Relaxed structures: amorphous Ge15S40Te29Se16

A learned potential made each cell by melting and quenching, and DFT then relaxed it at 0 K.

A cell of the glass, with its volume free (15 Ge, 40 S, 16 Se and 29 Te atoms), relaxed in r2SCAN+rVV10:
100
Lattice="14.5885 0 0 0 14.5885 0 0 0 14.5885" pbc="T T T"
S 11.398 14.219 0.049
Te 1.924 10.335 0.329
Te 7.768 1.226 0.396
Ge 8.261 10.733 0.524
Te 12.631 2.602 0.795
Te 4.499 13.83 0.846
S 13.311 11.391 1.113
S 5.539 1.458 1.243
Te 13.224 6.477 1.236
S 14.286 4.299 1.354
S 11.198 8.457 1.414
S 0.44 0.349 1.472
S 7.585 4.416 1.655
S 6.454 10.304 1.813
S 9.71 11.749 1.897
Ge 11.528 10.453 2.15
Se 9.12 0.518 2.378
S 2.556 5.749 2.538
Te 2.533 14.112 2.623
Se 5.654 4.362 2.672
Te 8.429 6.977 2.857
Te 2.65 3.307 3.025
Te 10.438 2.766 3.226
S 14.17 0.776 3.264
Te 11.786 6.321 3.644
S 0.782 11.362 3.601
Se 12.535 13.936 3.777
Ge 7.277 10.216 3.904
S 3.295 6.819 4.035
Te 5.92 6.533 4.288
S 8.947 8.818 4.356
Te 2.97 10.328 4.389
S 11.872 10.496 4.373
S 4.242 12.41 4.5
Se 12.433 4.145 4.602
Ge 13.549 11.942 4.702
Se 7.785 12.312 4.884
S 1.249 3.32 4.978
Te 7.388 1.315 5.088
Se 5.555 9.131 5.181
S 9.357 2.686 5.447
S 4.473 3.894 6.257
Te 5.713 12.293 6.425
S 2.957 0.51 6.536
Ge 2.641 2.712 6.634
Te 1.032 6.546 6.586
Se 0.328 9.023 6.551
Se 13.673 1.146 6.7
S 13.734 12.002 6.956
S 11.152 8.365 7.128
S 10.352 13.888 7.115
S 7.636 4.761 7.277
S 6.788 1.187 7.431
Ge 12.548 13.806 7.566
Ge 6.052 3.263 7.739
S 10.327 6.601 7.723
Te 3.765 7.098 8.02
Se 2.971 12.036 7.979
Ge 13.229 8.357 8.088
S 1.624 3.385 8.494
Se 13.962 6.176 8.609
Ge 2.867 14.334 8.637
Ge 0.05 1.785 8.758
Te 11.261 3.139 8.924
Se 6.223 7.779 8.961
Ge 6.962 5.593 9.262
Ge 10.219 14.217 9.335
S 0.971 0.02 9.795
S 4.606 0.533 9.821
S 5.561 3.914 9.827
S 12.36 13.74 9.797
Ge 9.989 7.054 9.932
Se 13.045 9.951 9.863
Te 4.229 10.888 9.908
S 9.674 1.702 9.991
Te 2.627 8.702 9.995
S 13.258 2.802 10.215
Se 9.307 9.285 10.208
S 8.677 12.914 10.344
S 8.656 5.418 10.712
S 11.985 6.466 10.811
Te 7.336 8.75 11.849
Te 13.06 8.398 11.903
Se 4.004 0.254 11.951
Te 3.639 6.174 12.275
Te 0.637 10.719 12.488
Ge 9.435 12.774 12.452
Te 2.394 2.089 12.686
S 11.062 11.255 12.677
S 14.377 12.962 12.78
S 10.395 0.185 12.931
Te 11.446 3.657 13.165
S 7.58 12.297 13.613
Se 4.17 10.093 13.726
Te 7.416 4.958 13.807
Se 8.869 8.785 13.916
Ge 12.518 12.424 13.906
Te 3.863 3.955 14.038
Te 5.12 7.733 14.052
Te 10.037 5.768 14.23

A cell of the glass, with its volume free (15 Ge, 40 S, 16 Se and 29 Te atoms), relaxed in r2SCAN+rVV10:
100
Lattice="14.3829 0 0 0 14.3829 0 0 0 14.3829" pbc="T T T"
Se 6.002 7.583 0.087
Se 2.282 8.951 0.533
S 12.348 5.485 0.844
S 5.783 9.952 1.007
S 8.979 1.748 1.273
S 9.12 6.75 1.282
Ge 10.919 0.593 1.374
S 12.793 1.837 1.504
Te 1.578 5.788 1.608
Ge 5.292 13.255 1.654
S 4.938 1.071 1.991
S 10.564 10.103 2.114
S 13.293 12.367 2.092
Se 7.508 12.625 2.053
S 1.526 0.254 2.58
S 1.355 3.668 2.773
Ge 8.377 0.268 2.871
Se 13.995 8.747 2.903
Ge 9.781 8.178 2.961
Te 6.932 4.722 3.138
S 4.073 12.015 3.059
Ge 12.486 10.57 3.209
Se 10.498 13.744 3.348
Ge 12.684 2.306 3.671
Te 3.949 8.461 3.734
Ge 14.295 13.551 3.698
S 7.721 8.5 3.824
Se 11.255 6.532 3.9
S 14.11 4.042 3.992
Ge 2.833 13.557 4.036
Ge 5.285 1.534 4.161
Se 4.749 3.863 4.171
S 10.751 3.165 4.299
Se 7.475 1.091 4.904
S 13.244 0.615 5.049
Te 2.217 6.793 4.967
Te 7.47 6.528 5.158
Se 1.235 12.268 5.198
S 12.412 11.048 5.346
Te 0.149 8.686 5.435
S 3.822 0.528 5.516
Se 8.778 11.988 5.797
Te 4.656 10.123 5.872
Te 11.876 6.941 6.294
Te 10.201 9.918 6.361
Te 11.238 3.011 6.8
Te 10.044 13.759 7.117
Te 14.126 4.666 7.198
Te 4.145 4.026 7.44
Se 10.101 5.134 7.39
S 1.232 2.807 7.519
S 6.673 3.871 7.585
S 8.282 8.572 7.563
Te 4.611 8.272 7.889
Te 14.296 11.865 8.447
Te 1.9 8.133 8.496
S 8.258 0.042 8.576
S 12.914 1.032 8.879
Te 2.888 14.11 9.284
S 11.297 2.13 9.365
S 7.188 4.635 9.38
Ge 8.068 9.721 9.415
S 6.375 11.21 9.398
S 11.169 7.979 9.549
Se 5.167 0.654 9.636
S 3.823 4.084 9.796
Te 1.937 10.61 9.836
S 9.717 11.199 9.77
Te 0.648 2.042 9.927
Te 13.412 5.127 9.904
Ge 8.015 12.649 9.92
S 13.104 7.545 10.067
Se 12.875 12.775 10.415
Te 4.818 6.159 10.606
Te 7.758 2.929 11.059
S 7.893 8.251 11.143
S 2.271 13.172 11.337
Ge 10.021 7.666 11.471
Se 12.366 10.981 11.823
S 4.616 9.824 11.921
Te 10.789 0.711 12.137
S 7.806 13.353 12.064
S 2.992 6.604 12.173
Te 5.421 1.891 12.255
S 10.134 5.579 12.279
Te 0.376 0.446 12.47
Se 12.736 2.298 12.555
Te 2.426 2.321 12.897
S 7.857 11.517 12.95
S 11.015 8.646 13.242
S 6.444 5.518 13.323
Ge 3.974 8.231 13.371
Ge 5.695 11.043 13.498
S 13.808 11.106 13.489
Te 0.103 8.729 13.59
Te 14.335 5.22 13.821
Se 4.477 13.056 13.823
S 11.208 13.619 14.013
Ge 10.775 6.611 14.167
Te 5.147 3.876 14.354

A cell of the glass, with its volume free (15 Ge, 40 S, 16 Se and 29 Te atoms), relaxed in r2SCAN+rVV10:
100
Lattice="14.504 0 0 0 14.504 0 0 0 14.504" pbc="T T T"
Ge 1.77 5.824 0.064
Se 1.192 3.484 0.155
S 4.318 8.011 0.271
S 2.604 13.222 0.3
Ge 14.351 8.03 0.468
S 0.06 10.248 0.541
Ge 4.172 11.639 0.714
S 12.161 7.91 0.899
Te 10.368 2.611 0.975
Ge 12.407 10.13 1.12
S 6.102 12.781 1.128
Se 4.308 2.025 1.249
Se 7.121 8.779 1.414
S 10.579 0.209 1.691
Ge 2.892 0.246 1.936
S 1.127 6.897 1.919
S 9.244 8.901 1.889
Se 12.061 4.221 1.986
Se 0.707 1.024 2.492
Se 7.544 1.057 2.456
S 8.511 3.026 2.543
Se 3.538 10.212 2.507
Te 6.479 6.615 2.668
Te 4.22 4.016 3.086
S 12.175 10.766 3.239
S 9.378 0.078 3.301
Te 9.756 10.621 3.625
S 4.004 13.843 3.639
S 0.679 12.026 3.728
Ge 2.882 11.932 3.975
Se 0.436 4.036 4.246
Te 4.269 7.156 4.216
Ge 0.335 14.139 4.394
S 6.697 11.082 4.477
Te 9.234 7.846 4.888
S 12.627 14.17 4.94
Te 2.656 3.15 5.147
Se 11.529 3.319 5.077
S 12.556 6.755 5.153
Se 7.109 13.092 5.306
Se 8.211 5.508 5.586
S 0.543 9.019 5.579
Ge 14.398 5.726 5.831
Ge 5.3 10.327 6.086
S 3.341 11.396 6.086
S 1.54 0.115 6.162
S 1.491 7.314 6.268
Se 5.272 7.988 6.417
Te 12.66 1.523 6.481
Te 12.86 8.794 6.586
Te 7.113 2.408 6.782
Te 9.855 4.115 6.894
Se 5.081 0.826 7.053
S 9.693 11.026 7.28
Ge 7.753 12.185 7.427
S 8.848 0.749 7.607
Te 9.307 8.675 7.57
Te 0.097 13 7.608
S 14.167 4.525 7.742
Te 4.739 4.9 7.858
S 6.041 10.947 8.14
S 12.952 11.008 8.754
S 7.942 13.932 8.846
Te 2.366 9.977 9.105
S 4.578 0.931 9.208
Te 2.282 1.876 9.277
Te 13.903 6.218 9.428
Te 2.171 12.702 9.364
Te 2.853 6.042 9.476
S 11.476 6.289 9.532
S 11.703 14.405 9.495
Te 6.896 5.447 9.603
S 9.69 3.003 10.304
Te 7.675 9.598 10.62
Te 5.734 7.714 10.693
Ge 13.639 10.518 10.744
Ge 11.339 1.588 10.889
Ge 11.163 4.59 10.934
Se 13.116 3.207 10.966
Te 2.43 3.806 11.136
S 1.084 9.473 11.079
S 10.028 11.768 11.167
Te 6.395 2.24 11.364
Ge 11.719 13.215 11.392
S 12.403 8.987 11.859
Se 5.687 12.775 11.946
S 13.667 12.401 12.015
Te 4.701 0.543 12.631
Ge 10.684 10.166 12.583
S 11.113 0.395 12.77
Se 8.812 8.741 12.793
S 10.635 5.229 13.043
Te 8.196 5.286 13.149
S 0.502 6.977 13.12
Te 4.25 10.021 13.184
S 7.506 3.015 13.495
Te 7.487 12.376 13.716
S 3.941 6.199 13.953
Te 13.24 3.873 14.129
S 11.01 11.385 14.441

A cell of the glass, with its volume free (15 Ge, 40 S, 16 Se and 29 Te atoms), relaxed in r2SCAN+rVV10:
100
Lattice="14.4515 0 0 0 14.4515 0 0 0 14.4515" pbc="T T T"
S 0.694 2.068 0.365
Te 12.963 8.846 0.372
S 9.441 7.867 0.743
Ge 9.871 5.685 0.752
Se 2.35 8.272 1.022
Te 7.581 12.462 1.125
S 8.212 0.498 1.235
Te 6.387 9.581 1.193
Te 10.265 11.612 1.158
Se 11.655 0.573 1.389
S 12.046 5.69 1.434
Te 14.167 0.272 1.726
S 8.696 4.174 1.961
Te 0.247 8.061 2.417
S 4.902 10.885 2.653
S 4.84 1.565 2.759
S 6.971 4.952 2.783
Te 1.713 11.72 2.855
S 1.307 4.175 2.951
Se 3.406 4.876 3.081
S 11.605 6.855 3.116
Te 13.441 12.044 3.472
Te 2.636 1.072 3.581
S 11.399 3.363 3.93
Se 8.853 8.377 4.004
Te 3.412 7.259 4.126
Te 6.844 11.479 4.328
S 2.715 13.269 4.441
Ge 6.061 1.947 4.599
S 7.667 0.336 4.691
Se 6.958 4.193 4.841
Ge 11.828 5.367 4.81
S 6.938 9.07 4.785
Ge 0.681 3.833 5.108
S 14.301 1.777 5.489
S 11.132 0.172 5.711
Ge 12.125 2.167 5.653
S 13.89 5.59 5.716
Te 2.782 10.266 5.749
S 9.208 11.683 5.672
Te 10.465 8.55 5.992
Te 13.743 12.072 6.236
S 2.551 3.768 6.269
Se 0.325 9.768 6.312
Se 10.367 6.046 6.527
S 5.143 1.489 6.606
Te 4.32 6.855 6.721
Ge 7.066 0.37 6.856
S 11.652 3.239 7.57
Ge 8.611 11.807 7.774
Ge 10.435 0.408 7.861
S 2.181 6.989 7.854
S 6.644 12.908 7.901
Se 8.507 1.769 8.082
Ge 2.049 4.793 8.188
Te 3.878 10.152 8.295
Te 3.171 12.847 8.739
Se 1.628 1.128 8.779
S 12.076 1.625 8.771
S 11.825 9.428 8.911
S 8.037 9.941 8.892
Se 10.359 12.834 9.045
Te 13.293 6.48 9.127
S 3.89 4.173 9.32
Se 0.079 4.25 9.382
Se 0.708 12.436 9.389
Te 7.352 6.358 9.522
S 9.687 6.911 9.715
Ge 9.896 9.161 9.961
Ge 3.055 2.247 10.147
S 0.761 10.308 10.077
S 5.012 1.278 10.634
S 7.286 4.294 10.746
Te 4.353 6.761 11.035
Te 13.028 10.355 11.198
S 5.309 12.467 11.2
Se 13.559 0.707 11.629
Te 5.328 9.308 11.563
Se 1.945 7.048 11.832
Te 12.811 7.035 11.848
Se 8.153 0.469 11.97
S 10.06 9.973 12.004
S 2.307 2.96 12.142
Ge 4.326 14.258 12.148
Te 7.536 12.492 12.215
Te 11.923 2.469 12.5
S 2.182 13.723 12.5
Ge 1.104 1.231 12.809
Ge 7.448 4.708 12.964
Te 13.541 4.611 13.055
S 9.696 4.811 13.145
Te 8.059 8.187 13.163
Se 4.543 10.061 13.835
Te 14.331 10.928 13.779
Ge 6.979 1.124 13.96
S 6.188 3.183 13.997
S 6.478 6.418 13.971
S 5.053 0.016 14.235
Te 2.239 6.079 14.15
S 11.18 13.426 14.373

A cell of the glass, with its volume free (15 Ge, 40 S, 16 Se and 29 Te atoms), relaxed in r2SCAN+rVV10:
100
Lattice="14.3555 0 0 0 14.3555 0 0 0 14.3555" pbc="T T T"
S 6.75 5.044 0.049
Ge 8.439 6.497 0.142
S 4.837 10.406 0.224
Se 12.311 8.1 0.43
S 1.731 9.192 0.634
S 2.094 12.795 0.56
Te 2.069 2.135 0.69
Se 10.572 14.251 0.777
Te 9.155 10.468 1.278
Se 6.385 13.514 1.608
S 9.859 3.679 1.714
Ge 3.695 9.21 1.774
Se 0.451 11.919 1.861
Te 13.012 4.779 2.184
Se 4.645 7.091 2.152
S 9.069 6.985 2.252
Te 6.327 1.96 2.414
Te 1.328 5.24 2.558
Se 11.147 11.209 2.607
Te 12.668 9.117 2.81
Te 13.984 14.171 2.902
Te 9.504 1.456 2.985
S 7.482 10.331 3.036
Ge 8.706 4.949 3.101
Te 3.71 1.621 3.348
Ge 7.374 12.526 3.549
Se 6.453 4.378 3.555
S 1.203 7.459 3.584
S 3.815 10.519 3.59
Te 12.54 2.678 4.201
S 9.2 13.507 4.263
Te 1.73 10.529 4.755
S 9.678 4.554 5.139
S 5.754 12.892 5.087
Te 1.259 14.301 5.076
S 8.846 2.713 5.236
S 9.857 7.831 5.289
S 6.176 7.939 5.341
S 4.591 2.276 5.665
Ge 1.693 6.96 5.73
Te 0.379 3.442 5.829
Se 3.523 5.441 5.772
Se 12.603 10 5.751
Te 11.865 12.761 6.13
S 8.626 10.866 6.242
Ge 8.045 8.698 6.295
S 11.252 8.517 6.635
Te 11.295 1.385 6.815
Se 14.201 5.813 6.776
Se 2.242 9.01 6.759
Ge 6.813 11.977 6.823
Ge 5.281 6.564 6.898
Se 14.216 12.896 6.893
S 6.704 4.883 7.274
Te 4.103 0.826 7.46
S 5.179 10.785 7.737
S 7.564 13.664 8.066
Te 13.573 2.133 8.155
S 8.029 8.161 8.438
Te 10.722 5.857 8.664
S 4.576 7.495 8.827
Ge 6.089 9.143 8.939
Te 13.826 8.357 9.069
S 7.193 2.336 9.348
Ge 6.254 4.336 9.398
Te 2.855 2.314 9.472
Se 1.358 13.714 9.609
S 4.032 4.451 9.746
S 9.612 11.068 9.757
Ge 8.065 12.664 10.001
S 12.197 0.678 10.148
S 10.631 4.03 10.203
Se 11.62 7.719 10.167
S 0.152 4.789 10.688
S 7.239 5.753 10.83
Te 1.117 6.978 10.846
Se 13.542 13.562 10.835
S 6.395 9.798 11.073
S 6.217 11.823 11.06
S 8.995 14.341 11.14
Te 3.164 13.308 11.302
Ge 7.335 1.537 11.443
Ge 9.006 4.63 11.628
S 9.572 10.395 11.693
S 2.612 10.933 11.701
S 5.593 0.745 12.413
S 4.164 6.99 12.632
S 8.565 2.812 12.831
Te 13.276 9.637 13.005
Te 11.28 11.524 12.996
Te 12.385 2.337 13.063
Te 13.75 4.719 13.067
S 10.07 6.018 13.056
Te 3.677 3.26 13.182
Te 0.032 0.522 13.44
Se 2.593 5.663 13.435
S 7.284 8.318 13.878
Ge 2.754 10.877 13.924
Te 8.312 13.896 14.178
Ge 5.579 6.949 14.348

A cell of the glass, with its volume free (15 Ge, 40 S, 16 Se and 29 Te atoms), relaxed in r2SCAN+rVV10:
100
Lattice="14.4947 0 0 0 14.4947 0 0 0 14.4947" pbc="T T T"
Te 4.898 4.816 0.037
Se 8.244 3.282 0.136
Te 11.906 0.248 0.297
S 11.576 7.336 0.257
Se 5.112 9.634 0.761
Te 0.662 6.171 0.893
S 3.238 12.787 1.091
Te 9.245 9.911 1.17
Ge 6.185 11.681 1.424
Te 13.958 1.746 1.456
Te 5.345 1.584 1.807
Te 9.903 2.3 1.83
Te 7.507 7.774 1.77
Te 1.943 3.864 1.923
Se 13.86 9.779 2.039
S 9.04 0.099 2.182
Ge 11.159 6.855 2.417
S 8.034 11.412 2.639
S 4.519 12.611 2.647
Te 5.763 5.182 2.794
S 12.288 5.01 3.018
S 9.088 6.31 3.002
Te 14.215 12.523 3.089
Se 3.268 1.381 3.215
Te 3.731 6.815 3.581
Te 12.221 9.068 3.713
Se 14.237 0.726 3.75
Te 7.448 0.352 4.064
Se 1.986 5.068 4.234
S 2.932 10.199 4.908
Ge 11.63 4.8 5.164
Se 14.04 7.927 5.155
Se 9.929 3.118 5.282
S 6.064 8.403 5.462
S 14.113 11.943 5.487
S 5.857 12.083 5.509
Te 3.603 2.73 5.748
S 8.94 10.057 5.699
S 9.053 13.739 5.653
S 13.557 4.165 6.081
S 10.746 6.641 6.116
Ge 4.832 10.174 6.115
Ge 1.614 11.405 6.276
S 6.109 5.196 6.362
Ge 7.933 11.966 6.36
S 7.715 8.734 6.663
Te 5.676 1.249 6.864
S 2.859 7.241 7.022
Ge 12.573 7.64 6.97
Te 1.449 0.519 7.122
S 2.894 13.139 7.051
S 12.198 1.037 7.283
Ge 10.49 2.45 7.497
Se 6.867 3.547 7.557
S 11.931 9.702 7.563
Ge 4.411 5.787 7.798
S 0.9 10.099 7.974
Se 3.18 3.848 8.208
Ge 13.079 4.534 8.23
S 4.55 10.207 8.342
Ge 2.712 8.932 8.47
S 8.836 1.407 8.588
S 7.539 11.835 8.572
S 13.516 6.654 8.75
S 10.955 4.199 8.797
S 10.411 9.188 8.896
S 10.955 12.778 9.072
Se 0.183 13.992 9.237
Ge 13.195 1.323 9.254
S 14.43 3.203 9.395
S 5.507 6.902 9.433
Ge 9.478 11.168 9.475
Ge 10 0.11 10.012
Te 2.804 0.772 10.403
S 2.488 8.04 10.509
Te 6.682 5.173 10.668
S 13.602 9.218 10.992
Se 11.781 1.226 11.113
Se 1.78 11.819 11.166
Se 4.917 1.873 11.432
S 12.75 10.998 11.496
Ge 1.255 9.549 11.609
S 8.508 14.292 11.635
Te 3.874 4.207 11.724
Se 8.845 10.645 11.713
Te 4.297 11.918 11.723
S 10.218 5.026 12.324
S 9.359 3.229 12.691
Te 5.219 9.495 12.68
Te 9.902 12.682 12.807
Te 1.508 0.883 12.898
Se 1.658 3.43 13.117
Te 6.909 6.441 13.227
Te 12.324 5.345 13.612
S 12.541 10.927 13.56
S 1.453 9.284 13.789
Te 2.857 7.221 13.979
Te 4.465 14.292 14.054
S 6.614 13.064 14.218
Te 13.923 12.782 14.336
